Relaxed point defects in BiSb7Te12 (C2/m)

Each is one defect in a periodic cell, named by the atoms that it adds and removes. Nearby atoms may have rearranged, and its site needn't be the most stable one. Unless it was free, the lattice is the bulk crystal's, which may come from another functional.

One interstitial Sb atom (Bi4Sb29Te48, charge +5), relaxed in r2SCAN+rVV10:
81
Lattice="-2.4927 8.5958 -10.3445 -2.4927 -8.5958 -10.3445 -14.898 0 0.0072" pbc="T T T"
Sb -14.93 -0.037 -18.768
Bi -7.507 -0.017 -18.7
Te -6.225 -2.201 -16.979
Te -13.708 -2.132 -17.003
Te -17.405 -0.109 -17.048
Te -13.578 2.049 -17.03
Te -6.209 2.162 -16.967
Te -10.033 -0.027 -16.948
Te -4.968 -4.265 -14.054
Te -8.753 -2.2 -14.079
Te -4.871 -0.013 -14.093
Te -8.718 2.209 -14.097
Te -4.975 4.326 -14.059
Te -12.388 -4.267 -14.015
Te -16.095 -2.127 -14.014
Te -12.391 -0.024 -14.009
Te -16.073 2.016 -14
Te -12.41 4.269 -14.026
Sb -11.146 -6.464 -12.362
Sb -3.803 -6.484 -12.422
Sb -7.458 -4.299 -12.42
Sb -3.712 -2.141 -12.414
Bi -7.431 0.008 -12.386
Sb -3.781 2.201 -12.417
Sb -7.541 4.295 -12.378
Sb -11.18 6.446 -12.354
Sb -14.838 -4.227 -12.344
Sb -11.172 -2.16 -12.311
Sb -14.793 -0.071 -12.277
Sb -11.159 2.167 -12.347
Sb -14.852 4.174 -12.313
Sb -3.942 6.437 -12.268
Te -2.508 -8.56 -10.374
Te -13.64 -6.422 -10.366
Te -6.207 -6.421 -10.388
Te -13.664 2.167 -10.376
Te -6.179 2.162 -10.375
Te -9.937 4.31 -10.362
Te -2.512 4.281 -10.367
Te -13.67 6.438 -10.38
Te -6.274 6.432 -10.357
Te -17.382 -4.305 -10.315
Te -9.932 -4.313 -10.306
Te -13.638 -2.162 -10.292
Te -6.174 -2.16 -10.333
Te -17.378 0.009 -10.316
Te -9.92 0.005 -10.325
Sb -16.475 -2.156 -8.678
Sb -8.564 -2.157 -8.471
Sb -16.209 -6.565 -8.36
Sb -8.651 -6.502 -8.369
Sb -12.235 -4.459 -8.379
Sb -5.049 0.054 -8.382
Bi -12.31 0.157 -8.368
Sb -8.651 2.206 -8.381
Sb -16.238 2.29 -8.36
Sb -12.403 4.345 -8.352
Sb -16.193 6.441 -8.4
Sb -5.012 -4.355 -8.316
Sb -4.981 4.33 -8.337
Sb -8.754 6.45 -8.315
Te -7.469 -4.311 -6.68
Te -11.149 -2.213 -6.681
Te -3.77 -2.14 -6.73
Te -7.463 0.018 -6.69
Te -3.776 2.182 -6.669
Te -7.469 4.307 -6.655
Te -14.924 4.41 -6.687
Te -11.061 2.296 -6.637
Sb -14.206 -2.183 -6.384
Te -14.68 -5.017 -6.3
Te -14.767 0.657 -6.299
Te -6.185 -2.134 -3.711
Te -9.829 0.024 -3.736
Te -2.487 -0.01 -3.711
Te -6.17 2.145 -3.713
Te -13.654 2.33 -3.719
Te -13.751 -2.212 -3.581
Sb -5.01 0.001 -1.977
Bi -12.347 0.114 -1.977
Te -7.445 -0.011 -0.018

One interstitial Sb atom (Bi4Sb29Te48, charge +3), relaxed in r2SCAN+rVV10:
81
Lattice="-2.4927 8.5958 -10.3445 -2.4927 -8.5958 -10.3445 -14.898 0 0.0072" pbc="T T T"
Sb -14.923 -0.013 -18.732
Bi -7.536 -0.006 -18.669
Te -6.077 2.254 -17.156
Te -13.731 -2.134 -16.951
Te -17.4 0.043 -17.039
Te -10.076 0.037 -16.958
Te -13.654 2.14 -17.049
Te -6.245 -2.168 -16.917
Te -12.326 -4.29 -14.093
Te -4.937 -4.304 -14.084
Te -8.684 -2.16 -14.117
Te -16.093 -2.129 -14.078
Te -4.848 0.041 -14.078
Te -12.423 0.053 -13.986
Te -16.171 2.143 -13.981
Te -12.513 4.285 -13.95
Te -8.853 2.259 -13.875
Te -5.03 4.295 -13.792
Sb -14.836 -4.308 -12.489
Sb -11.096 -6.469 -12.403
Sb -3.699 -6.436 -12.42
Sb -7.439 -4.286 -12.413
Sb -3.675 -2.162 -12.42
Sb -11.114 -2.148 -12.403
Bi -7.388 -0.004 -12.372
Sb -14.903 -0.019 -12.295
Sb -15.043 4.3 -12.306
Sb -3.682 2.052 -12.222
Sb -11.415 2.178 -12.166
Sb -11.4 6.406 -12.195
Sb -3.725 6.509 -12.208
Sb -7.591 4.3 -11.959
Te -17.268 -4.304 -10.467
Te -13.576 -6.444 -10.393
Te -6.208 -6.448 -10.441
Te -9.889 -4.301 -10.423
Te -13.6 -2.16 -10.399
Te -6.19 -2.142 -10.427
Te -2.495 -8.578 -10.341
Te -17.377 -0.035 -10.339
Te -9.949 0.021 -10.345
Te -13.763 2.147 -10.289
Te -6.23 2.147 -10.251
Te -2.55 4.292 -10.264
Te -13.733 6.434 -10.285
Te -6.246 6.453 -10.258
Te -9.953 8.562 -10.345
Te -10.068 4.294 -10.216
Sb -4.845 -4.3 -8.732
Sb -8.75 -6.538 -8.475
Sb -15.921 -6.419 -8.506
Sb -15.935 -2.192 -8.504
Sb -8.714 -2.081 -8.471
Sb -12.297 -4.296 -8.372
Sb -5.062 0.034 -8.378
Bi -12.43 0.006 -8.325
Sb -16.242 2.129 -8.271
Sb -8.743 2.162 -8.281
Sb -5.003 4.31 -8.271
Sb -16.218 6.448 -8.286
Sb -8.757 6.436 -8.264
Sb -12.498 4.291 -8.196
Te -7.407 -4.307 -6.896
Te -3.64 -2.173 -6.87
Te -14.824 -4.313 -6.732
Te -7.489 -0.045 -6.664
Te -11.103 -2.224 -6.646
Te -15.011 -0.068 -6.641
Te -3.81 2.102 -6.623
Te -11.196 2.186 -6.553
Te -15.009 4.301 -6.591
Te -7.502 4.281 -6.604
Sb -4.97 -4.242 -5.174
Te -13.646 2.191 -3.788
Te -13.748 -2.221 -3.685
Te -9.842 -0.055 -3.698
Te -2.461 -0.044 -3.678
Te -6.138 2.108 -3.716
Te -6.299 -2.167 -3.482
Bi -12.418 0.003 -2.01
Sb -4.89 0.032 -1.954

Te in place of one Sb atom (Bi8Sb55Te97, charge +1), relaxed in r2SCAN+rVV10:
160
Lattice="0 17.1916 0 12.4053 8.5958 -10.3517 -4.9855 0 -20.6891" pbc="T T T"
Te 6.165 15.058 -27.368
Te 6.168 19.338 -27.368
Te 6.221 10.808 -27.318
Te 6.23 23.586 -27.319
Te -0.031 4.301 -24.368
Te 3.659 6.383 -24.414
Te 7.529 8.593 -24.425
Te 3.653 10.795 -24.415
Te -0.029 12.885 -24.368
Te 7.423 12.897 -24.364
Te 3.711 15.043 -24.371
Te 0.062 17.189 -24.42
Te 7.404 17.185 -24.352
Te 3.712 19.327 -24.367
Te 7.422 21.478 -24.362
Te -0.042 8.588 -24.345
Sb -2.538 4.302 -22.714
Sb 1.212 6.436 -22.667
Bi 4.965 8.596 -22.707
Sb 8.692 10.746 -22.683
Sb 1.212 10.757 -22.666
Sb -2.536 12.888 -22.717
Sb 4.925 12.881 -22.702
Sb 1.242 15.041 -22.7
Sb 8.671 15.027 -22.668
Bi -2.499 17.192 -22.711
Sb 1.241 19.35 -22.695
Sb 8.669 19.359 -22.667
Sb 4.926 21.499 -22.701
Sb 8.694 23.642 -22.684
Sb -2.491 8.595 -22.631
Sb 4.976 17.192 -22.65
Te -1.253 2.165 -20.671
Te 2.464 4.301 -20.694
Te -1.272 6.429 -20.694
Te 2.472 8.597 -20.701
Te -1.273 10.763 -20.691
Te 6.202 10.76 -20.692
Te 2.464 12.891 -20.697
Te -1.252 15.023 -20.678
Te 6.177 15.026 -20.697
Te 2.465 17.194 -20.681
Te 6.174 19.356 -20.694
Te 6.203 23.624 -20.695
Te -0.034 17.192 -18.799
Sb -3.75 2.174 -18.714
Sb 0.009 4.32 -18.681
Sb -3.767 6.447 -18.702
Sb 3.729 6.436 -18.724
Bi -0.033 8.595 -18.687
Sb 7.424 8.596 -18.749
Sb -3.767 10.741 -18.704
Sb 3.726 10.758 -18.725
Sb 0.002 12.875 -18.687
Sb 7.463 12.896 -18.683
Sb -3.747 15.017 -18.723
Sb 3.715 15.033 -18.716
Bi 7.427 17.191 -18.689
Sb 3.717 19.352 -18.716
Sb 7.463 21.488 -18.685
Te -2.495 4.303 -17.019
Te 1.281 6.401 -16.972
Te -2.588 8.6 -16.973
Te 4.968 8.603 -17.039
Te 8.668 10.743 -17.02
Te 1.274 10.808 -16.973
Te -2.499 12.897 -17.024
Te 4.959 12.891 -17.019
Te 8.732 14.989 -16.973
Te 1.214 15.062 -17.024
Te -2.468 17.196 -17.033
Te 4.871 17.197 -16.983
Te 1.222 19.338 -17.017
Te 8.728 19.407 -16.975
Te 4.963 21.505 -17.021
Te 8.667 23.652 -17.021
Te -1.301 6.384 -14.062
Te 2.559 8.592 -14.068
Te -1.307 10.799 -14.062
Te 6.147 14.981 -14.071
Te 10.008 17.185 -14.068
Te 6.142 19.391 -14.071
Te -1.243 2.138 -14.012
Te 2.456 4.273 -14.031
Te 6.2 6.448 -14.029
Te 9.9 8.59 -14.01
Te 6.201 10.733 -14.029
Te 2.455 12.911 -14.031
Te 9.912 12.885 -14.022
Te -1.244 15.042 -14.014
Te 2.455 17.185 -13.999
Te 9.914 21.489 -14.023
Sb -0.029 4.3 -12.354
Sb -0.03 12.894 -12.353
Sb 7.41 12.898 -12.364
Bi 7.446 17.193 -12.357
Sb 7.408 21.484 -12.364
Sb 3.733 6.447 -12.339
Bi 0.013 8.599 -12.349
Sb 7.447 8.597 -12.301
Sb 3.732 10.747 -12.34
Sb 11.139 10.753 -12.321
Sb 3.701 15.035 -12.323
Sb 11.164 15.043 -12.333
Sb 0.004 17.193 -12.29
Sb 11.165 19.34 -12.335
Sb 3.7 19.35 -12.321
Sb 11.14 23.632 -12.323
Te 4.958 4.3 -10.354
Te 4.953 8.598 -10.36
Te 8.666 10.76 -10.356
Te 4.957 12.893 -10.353
Te 1.221 15.027 -10.351
Te 8.694 15.025 -10.354
Te 4.959 17.192 -10.353
Te 8.694 19.359 -10.352
Te 8.667 23.624 -10.359
Te -2.492 0.001 -10.344
Te 1.221 2.168 -10.348
Te -2.491 4.3 -10.344
Te 1.25 6.433 -10.345
Te -2.484 8.597 -10.344
Te 1.249 10.761 -10.342
Te -2.49 12.893 -10.346
Sb -1.262 2.147 -8.359
Sb -1.23 6.435 -8.372
Sb 6.181 6.445 -8.364
Sb 2.467 8.597 -8.401
Bi 9.903 8.595 -8.351
Sb 6.181 10.747 -8.365
Sb -1.23 10.757 -8.369
Sb -1.261 15.045 -8.359
Sb 6.21 15.031 -8.378
Sb 9.909 17.192 -8.408
Sb 6.209 19.351 -8.377
Sb 2.5 4.296 -8.339
Sb 2.501 12.899 -8.339
Sb 9.94 12.894 -8.343
Bi 2.46 17.192 -8.345
Sb 9.941 21.491 -8.342
Te 0.006 4.308 -6.676
Te 3.712 6.462 -6.674
Te 0.02 8.602 -6.686
Te 3.715 10.745 -6.672
Te 0.005 12.896 -6.674
Te 7.451 12.905 -6.681
Te 7.461 17.199 -6.698
Te 7.448 21.489 -6.679
Te 7.355 8.602 -6.636
Te 3.772 14.991 -6.631
Te -0.088 17.198 -6.63
Te 3.769 19.405 -6.63
Te 1.183 2.203 -3.729
Te 1.247 6.445 -3.675
Te 1.249 10.733 -3.677
Te 1.187 14.977 -3.728
Te -0.001 0.001 -0.004
Te 0.002 4.293 0
Te 0.001 8.595 -0.003
Te 0.001 12.897 0

Te in place of one Bi atom (Bi7Sb56Te97, charge +1), relaxed in r2SCAN+rVV10:
160
Lattice="0 17.1916 0 12.4053 8.5958 -10.3517 -4.9855 0 -20.6891" pbc="T T T"
Te 6.17 15.054 -27.374
Te 6.17 19.337 -27.374
Te 6.223 10.812 -27.34
Te 6.226 23.581 -27.339
Te -0.022 4.305 -24.363
Te 3.693 6.451 -24.377
Te 7.418 8.592 -24.373
Te 3.696 10.72 -24.37
Te -0.022 12.875 -24.363
Te 7.42 12.899 -24.36
Te 3.704 15.032 -24.367
Te 0.066 17.185 -24.405
Te 7.406 17.185 -24.354
Te 3.705 19.336 -24.367
Te 7.417 21.473 -24.361
Te -0.05 8.589 -24.338
Sb -2.534 4.291 -22.704
Sb 8.686 10.76 -22.666
Sb -2.532 12.899 -22.705
Sb 4.927 12.891 -22.688
Sb 1.233 15.037 -22.675
Sb 8.662 15.037 -22.674
Bi -2.491 17.192 -22.697
Sb 1.233 19.347 -22.678
Sb 8.661 19.348 -22.674
Sb 4.927 21.491 -22.689
Sb 8.689 23.624 -22.67
Sb 1.19 6.442 -22.647
Sb -2.51 8.596 -22.639
Te 4.97 8.594 -22.626
Sb 1.191 10.749 -22.645
Sb 4.95 17.192 -22.647
Te -1.25 2.163 -20.684
Te 2.462 4.3 -20.686
Te -1.271 6.432 -20.7
Te 2.484 8.595 -20.711
Te 9.91 8.594 -20.692
Te 6.192 10.748 -20.711
Te -1.271 10.76 -20.698
Te 2.462 12.893 -20.686
Te 9.904 12.889 -20.7
Te -1.25 15.027 -20.686
Te 6.17 15.025 -20.704
Te 2.45 17.191 -20.681
Te 9.909 17.192 -20.694
Te 6.169 19.36 -20.7
Te 9.906 21.493 -20.701
Te 6.195 23.639 -20.716
Sb -3.74 2.158 -18.719
Sb 0.001 4.296 -18.682
Sb -3.772 6.441 -18.706
Sb 3.717 6.43 -18.699
Bi -0.045 8.595 -18.686
Sb 7.431 8.597 -18.725
Sb -3.773 10.746 -18.707
Sb 3.711 10.759 -18.696
Sb 0 12.898 -18.682
Sb 7.453 12.896 -18.683
Sb -3.74 15.029 -18.721
Sb 3.679 15.042 -18.705
Sb -0.038 17.192 -18.731
Bi 7.411 17.191 -18.696
Sb 3.681 19.342 -18.706
Sb 7.455 21.489 -18.684
Te -2.5 4.298 -17.023
Te 1.277 6.395 -16.972
Te -2.584 8.6 -16.977
Te 4.969 8.603 -17.02
Te 8.67 10.743 -17.017
Te 1.27 10.809 -16.969
Te -2.499 12.903 -17.024
Te 4.954 12.892 -17.015
Te 8.716 14.982 -16.984
Te 1.211 15.059 -17.011
Te -2.522 17.196 -17.014
Te 4.863 17.197 -16.979
Te 1.212 19.34 -17.012
Te 8.713 19.415 -16.984
Te 4.959 21.499 -17.018
Te 8.668 23.654 -17.015
Te -1.301 6.382 -14.067
Te 2.55 8.589 -14.062
Te -1.305 10.795 -14.068
Te 6.137 14.977 -14.076
Te 9.992 17.187 -14.08
Te 6.133 19.39 -14.072
Te -1.261 2.128 -14.024
Te 2.455 4.284 -14.019
Te 6.194 6.446 -14.026
Te 9.894 8.589 -14.011
Te 6.197 10.729 -14.026
Te 2.454 12.894 -14.022
Te 9.903 12.879 -14.024
Te -1.258 15.049 -14.024
Te 2.444 17.184 -14.003
Te 9.903 21.491 -14.028
Sb -0.036 4.3 -12.359
Bi 0.003 8.594 -12.351
Sb -0.038 12.888 -12.359
Sb 7.408 12.896 -12.363
Bi 7.446 17.19 -12.362
Sb 7.407 21.482 -12.363
Sb 3.729 6.446 -12.335
Sb 7.445 8.594 -12.3
Sb 3.728 10.746 -12.337
Sb 11.143 10.754 -12.327
Sb 3.695 15.029 -12.328
Sb 11.168 15.041 -12.342
Sb -0.007 17.191 -12.292
Sb 11.168 19.343 -12.342
Sb 3.694 19.352 -12.324
Sb 11.143 23.628 -12.331
Te 4.949 8.595 -10.351
Te 8.662 10.76 -10.359
Te 1.217 15.028 -10.352
Te 8.683 15.025 -10.353
Te 12.394 17.189 -10.356
Te 8.681 19.354 -10.35
Te 12.402 21.487 -10.358
Te 8.664 23.619 -10.361
Te 1.216 2.161 -10.349
Te 1.24 6.425 -10.345
Te 1.24 10.764 -10.343
Te 4.952 12.896 -10.347
Te 4.961 17.188 -10.336
Te 4.95 21.483 -10.349
Sb -1.258 2.145 -8.364
Sb -1.226 6.436 -8.378
Sb 6.18 6.446 -8.367
Sb 2.468 8.595 -8.403
Bi 9.902 8.594 -8.357
Sb 6.181 10.74 -8.366
Sb -1.224 10.755 -8.377
Sb 9.939 12.885 -8.35
Sb -1.258 15.045 -8.363
Sb 6.207 15.027 -8.367
Sb 9.899 17.189 -8.41
Sb 6.205 19.352 -8.366
Sb 2.499 4.293 -8.336
Sb 2.502 12.898 -8.337
Bi 2.46 17.189 -8.34
Sb 9.94 21.494 -8.349
Te -0.002 4.311 -6.676
Te 3.706 6.463 -6.677
Te 0.005 8.603 -6.692
Te 3.709 10.74 -6.675
Te -0.001 12.891 -6.674
Te 7.464 12.877 -6.662
Te 7.456 17.197 -6.689
Te 7.46 21.513 -6.66
Te 7.351 8.598 -6.646
Te 3.769 14.989 -6.624
Te -0.092 17.196 -6.627
Te 3.764 19.406 -6.622
Te 1.186 2.201 -3.722
Te 1.237 6.448 -3.677
Te 1.239 10.732 -3.678
Te 1.19 14.978 -3.723
Te -0.002 -0.001 -0.006
Te -0.001 4.299 -0.009

Sb in place of one Te atom (Bi8Sb57Te95, charge -1), relaxed in r2SCAN+rVV10:
160
Lattice="0 17.1916 0 12.4053 8.5958 -10.3517 -4.9855 0 -20.6891" pbc="T T T"
Te 7.421 8.597 -31.028
Te 7.414 12.895 -31.024
Te 7.421 17.187 -31.022
Te 7.42 21.488 -31.029
Sb 4.999 12.964 -28.871
Sb 4.984 17.101 -28.927
Te 6.233 10.797 -27.276
Te 6.182 19.343 -27.331
Te 6.232 23.581 -27.318
Sb 6.164 15.054 -27.169
Te 3.668 6.383 -24.41
Te 7.52 8.588 -24.402
Te 3.646 10.797 -24.405
Te -0.032 12.885 -24.353
Te 7.428 12.891 -24.366
Te 3.702 15.047 -24.366
Te 0.061 17.19 -24.399
Te 7.416 17.192 -24.351
Te 3.708 19.338 -24.363
Te 7.428 21.482 -24.357
Te -0.038 4.302 -24.348
Te -0.042 8.592 -24.339
Sb -2.548 4.298 -22.664
Bi 4.947 8.582 -22.697
Sb 8.686 10.739 -22.673
Sb 1.197 10.75 -22.66
Sb -2.533 12.895 -22.697
Sb 4.921 12.883 -22.691
Sb 1.23 15.046 -22.662
Sb 8.66 15.032 -22.666
Bi -2.495 17.196 -22.689
Sb 1.227 19.353 -22.675
Sb 8.656 19.36 -22.657
Sb 4.912 21.513 -22.704
Sb 8.685 23.639 -22.674
Sb 1.151 6.439 -22.621
Sb -2.507 8.592 -22.61
Sb 4.954 17.203 -22.632
Te -1.254 2.165 -20.676
Te 2.461 4.298 -20.682
Te -1.26 6.432 -20.713
Te 2.464 8.599 -20.685
Te 9.911 8.596 -20.685
Te -1.279 10.762 -20.683
Te 6.201 10.76 -20.683
Te 2.467 12.893 -20.689
Te 9.911 12.896 -20.689
Te -1.251 15.028 -20.683
Te 6.178 15.028 -20.698
Te 2.465 17.192 -20.687
Te 9.912 17.189 -20.691
Te 6.174 19.358 -20.687
Te 9.91 21.486 -20.685
Te 6.2 23.625 -20.685
Sb -3.742 2.164 -18.713
Sb -0.008 4.309 -18.679
Sb 3.719 6.436 -18.712
Bi -0.05 8.587 -18.684
Sb 7.417 8.595 -18.734
Sb -3.768 10.738 -18.706
Sb 3.717 10.754 -18.711
Sb -0.002 12.89 -18.675
Sb 7.453 12.898 -18.681
Sb -3.732 15.029 -18.711
Sb 3.69 15.041 -18.704
Sb -0.036 17.19 -18.738
Bi 7.415 17.192 -18.684
Sb 3.685 19.342 -18.7
Sb 7.449 21.485 -18.671
Sb -3.856 6.441 -18.537
Te -2.5 4.287 -16.983
Te 1.268 6.392 -16.963
Te 4.959 8.604 -17.026
Te 8.662 10.741 -17.011
Te 1.261 10.803 -16.968
Te -2.496 12.901 -17.013
Te 4.951 12.892 -17.014
Te 8.723 14.986 -16.971
Te 1.215 15.054 -17.012
Te -2.487 17.199 -17.028
Te 4.859 17.194 -16.969
Te 1.208 19.34 -17.013
Te 8.719 19.403 -16.966
Te 4.947 21.5 -17.009
Te 8.658 23.65 -17.008
Te -2.587 8.612 -16.937
Te -1.29 6.386 -14.058
Te 2.561 8.601 -14.06
Te -1.299 10.805 -14.053
Te 6.157 14.981 -14.052
Te 10.013 17.183 -14.051
Te -1.237 2.134 -14.007
Te 2.47 4.281 -14.013
Te 6.203 6.453 -14.015
Te 9.91 8.594 -14.003
Te 6.212 10.747 -14.014
Te 2.47 12.899 -14.014
Te 9.918 12.888 -14.002
Te -1.239 15.047 -14.011
Te 2.46 17.182 -13.997
Te 6.154 19.386 -14.048
Te 9.92 21.485 -14.009
Sb -0.019 4.303 -12.345
Sb 3.774 6.45 -12.341
Bi 0.016 8.597 -12.34
Sb 7.47 8.624 -12.269
Sb 3.744 10.745 -12.338
Sb 11.147 10.77 -12.286
Sb -0.028 12.891 -12.346
Sb 7.43 12.904 -12.326
Sb 3.711 15.032 -12.319
Sb 11.177 15.045 -12.31
Sb 0.008 17.19 -12.281
Bi 7.471 17.185 -12.317
Sb 11.178 19.329 -12.3
Sb 3.714 19.355 -12.32
Sb 7.44 21.457 -12.315
Sb 11.139 23.628 -12.334
Te 8.661 10.749 -10.359
Te 8.688 19.373 -10.358
Te 1.217 2.167 -10.336
Te 4.953 4.299 -10.34
Te 1.246 6.432 -10.331
Te 4.956 8.597 -10.337
Te 1.246 10.76 -10.331
Te 4.958 12.898 -10.331
Te 1.22 15.028 -10.337
Te 8.703 15.025 -10.325
Te 4.957 17.188 -10.332
Te 8.673 23.625 -10.342
Sb -1.264 2.151 -8.357
Sb -1.227 6.435 -8.377
Sb 6.187 6.446 -8.356
Sb 2.468 8.595 -8.392
Sb 6.202 10.749 -8.36
Sb -1.231 10.753 -8.37
Sb -1.265 15.039 -8.354
Sb 6.226 15.032 -8.379
Sb 6.236 19.346 -8.375
Sb 2.499 4.293 -8.329
Bi 9.911 8.604 -8.338
Sb 2.503 12.898 -8.328
Bi 2.463 17.194 -8.331
Sb 9.946 21.486 -8.341
Te -0.003 4.309 -6.667
Te 3.712 6.456 -6.661
Te 0.007 8.599 -6.681
Te 3.715 10.742 -6.666
Te -0.004 12.888 -6.665
Te 7.453 17.193 -6.659
Te 7.451 21.486 -6.668
Te 7.358 8.6 -6.622
Te 7.44 12.913 -6.641
Te 3.772 14.989 -6.621
Te -0.098 17.197 -6.623
Te 3.772 19.406 -6.621
Te 1.184 2.208 -3.704
Te 1.241 6.451 -3.658
Te 1.246 10.731 -3.664
Te 1.192 14.982 -3.718
